Relaxed structures: CdS/Hg0.3125Mg0.6875S0.5Se0.5 on InP(110)

Each layer is strained to the substrate's lattice, and an alloy is one quasirandom cell.

Bulk Hg0.3125Mg0.6875S0.5Se0.5, strained in its (110) plane (5 Hg, 11 Mg, 8 S and 8 Se atoms), relaxed in r2SCAN+rVV10:
32
Lattice="8.3226 0 0 0 11.77 0 0 0 8.2621" pbc="T T T"
Mg 4.157 0.036 0.969
S 2.047 4.545 1.019
Mg 0.06 5.967 0.972
Se 2.184 10.168 0.985
Se 6.117 10.155 1.018
Se 6.297 4.467 1.068
Hg 4.142 6.033 1.05
Hg 8.304 11.656 1.066
Se 4.211 1.445 3.117
Hg 2.091 3.057 3.109
Se 0.019 7.362 3.127
Se 8.279 1.481 3.196
Mg 6.234 3.01 3.184
S 4.141 7.41 3.224
Mg 2.139 8.824 3.161
Mg 6.183 8.757 3.151
S 6.222 4.542 5.097
S 2.101 4.593 5.184
Mg 4.168 5.905 5.163
Mg 8.318 5.856 5.22
S 2.105 10.252 5.171
Se 6.22 10.272 5.204
Mg 0.071 11.624 5.163
Mg 4.09 11.732 5.222
Hg 6.171 2.96 7.137
S 4.151 7.385 7.116
Mg 2.079 8.721 7.115
Se 0.02 1.433 7.164
S 4.127 1.404 7.204
Hg 2.134 3.029 7.224
S 0.013 7.34 7.193
Mg 6.246 8.668 7.201

A superlattice of the two layers (32 Cd, 10 Hg, 22 Mg, 48 S and 16 Se atoms), relaxed in r2SCAN:
128
Lattice="8.3226 0 0 0 11.77 0 0 0 33.0358" pbc="T T T"
S 2.091 10.186 0.921
S 6.235 4.436 0.979
S 2.089 4.458 1.042
Cd 4.168 5.919 0.98
Cd 8.318 5.904 0.967
S 6.229 10.192 0.961
Cd 4.158 11.689 0.964
Cd 0.002 11.641 1.05
S 4.164 1.423 3.015
Cd 2.082 2.892 3.048
Cd 6.241 2.904 3.013
S 8.321 1.427 3.055
S 4.163 7.337 3.088
S 8.321 7.335 3.073
Cd 2.083 8.793 3.05
Cd 6.24 8.797 3.083
S 2.08 4.368 5.124
S 6.243 4.365 5.103
Cd 0 5.835 5.126
Cd 4.162 5.829 5.13
S 2.081 10.278 5.114
S 6.241 10.284 5.137
Cd 0.002 11.743 5.141
Cd 4.16 11.748 5.115
S 0.001 1.448 7.205
S 4.161 1.442 7.195
Cd 2.082 2.908 7.204
Cd 6.241 2.907 7.189
S 0.001 7.322 7.193
S 4.161 7.323 7.189
Cd 2.082 8.79 7.181
Cd 6.242 8.787 7.193
S 2.082 4.39 9.27
S 6.242 4.389 9.257
Cd 0.001 5.855 9.273
Cd 4.162 5.854 9.265
S 2.082 10.266 9.254
S 6.241 10.27 9.258
Cd 0.001 11.729 9.265
Cd 4.161 11.736 9.27
S 0.001 1.444 11.326
S 4.163 1.437 11.347
Cd 2.082 2.901 11.333
Cd 6.242 2.904 11.323
S 0 7.33 11.348
S 4.163 7.333 11.333
Cd 2.082 8.795 11.329
Cd 6.242 8.799 11.33
S 2.079 4.378 13.401
S 6.244 4.379 13.395
Cd 0.002 5.845 13.416
Cd 4.16 5.828 13.387
S 2.079 10.284 13.393
S 6.248 10.291 13.39
Cd 4.16 11.749 13.439
Cd 0.006 11.755 13.411
S 4.156 7.346 15.421
Cd 2.069 8.797 15.448
Cd 6.26 8.773 15.423
S 0.01 1.474 15.462
S 4.149 1.458 15.52
Cd 2.081 2.95 15.508
Cd 6.239 2.915 15.475
S 0.011 7.304 15.507
Mg 4.154 0.114 17.538
S 2.036 4.514 17.516
Mg 0.067 5.95 17.536
Hg 8.298 0.011 17.586
Se 6.316 4.451 17.621
Hg 4.146 5.996 17.594
Se 2.17 10.286 17.633
Se 6.126 10.264 17.591
Se 4.21 1.494 19.7
Hg 2.088 3.104 19.656
Se 0.024 7.382 19.661
S 4.146 7.417 19.749
Mg 2.144 8.83 19.741
Mg 6.185 8.766 19.661
Se 8.265 1.543 19.762
Mg 6.218 3.068 19.763
S 2.098 4.644 21.73
S 6.223 4.591 21.669
Mg 4.169 5.942 21.714
S 2.104 10.271 21.731
Se 6.225 10.284 21.719
Mg 0.074 11.639 21.684
Mg 8.313 5.902 21.766
Mg 4.091 11.737 21.766
Se 0.025 1.44 23.694
S 4.127 1.422 23.736
Hg 6.179 2.968 23.684
Hg 2.13 3.05 23.749
S 0.017 7.388 23.733
S 4.15 7.435 23.657
Mg 6.251 8.711 23.735
Mg 2.077 8.77 23.687
Mg 4.149 0.077 25.767
S 2.05 4.575 25.806
Mg 0.069 5.997 25.753
Hg 4.149 6.065 25.842
Se 2.187 10.201 25.821
Se 6.106 10.19 25.815
Se 6.307 4.503 25.862
Hg 8.301 11.68 25.874
Se 4.208 1.488 27.903
Hg 2.078 3.09 27.902
Se 0.019 7.389 27.904
Mg 6.182 8.772 27.934
Se 8.259 1.524 27.996
Mg 6.217 3.067 27.981
S 4.143 7.431 28.026
Mg 2.14 8.834 27.986
S 6.221 4.588 29.898
Mg 0.07 11.64 29.935
S 2.096 4.642 29.976
Mg 8.31 5.905 30.002
Mg 4.17 5.953 29.979
S 2.103 10.271 29.977
Se 6.22 10.286 29.987
Mg 4.09 11.732 29.972
S 4.138 1.416 31.93
Hg 6.181 2.958 31.898
S 0.005 7.418 31.94
S 4.156 7.421 31.949
Se 0.017 1.422 31.955
Hg 2.134 3.02 31.962
Mg 6.24 8.741 32.033
Mg 2.082 8.779 31.956
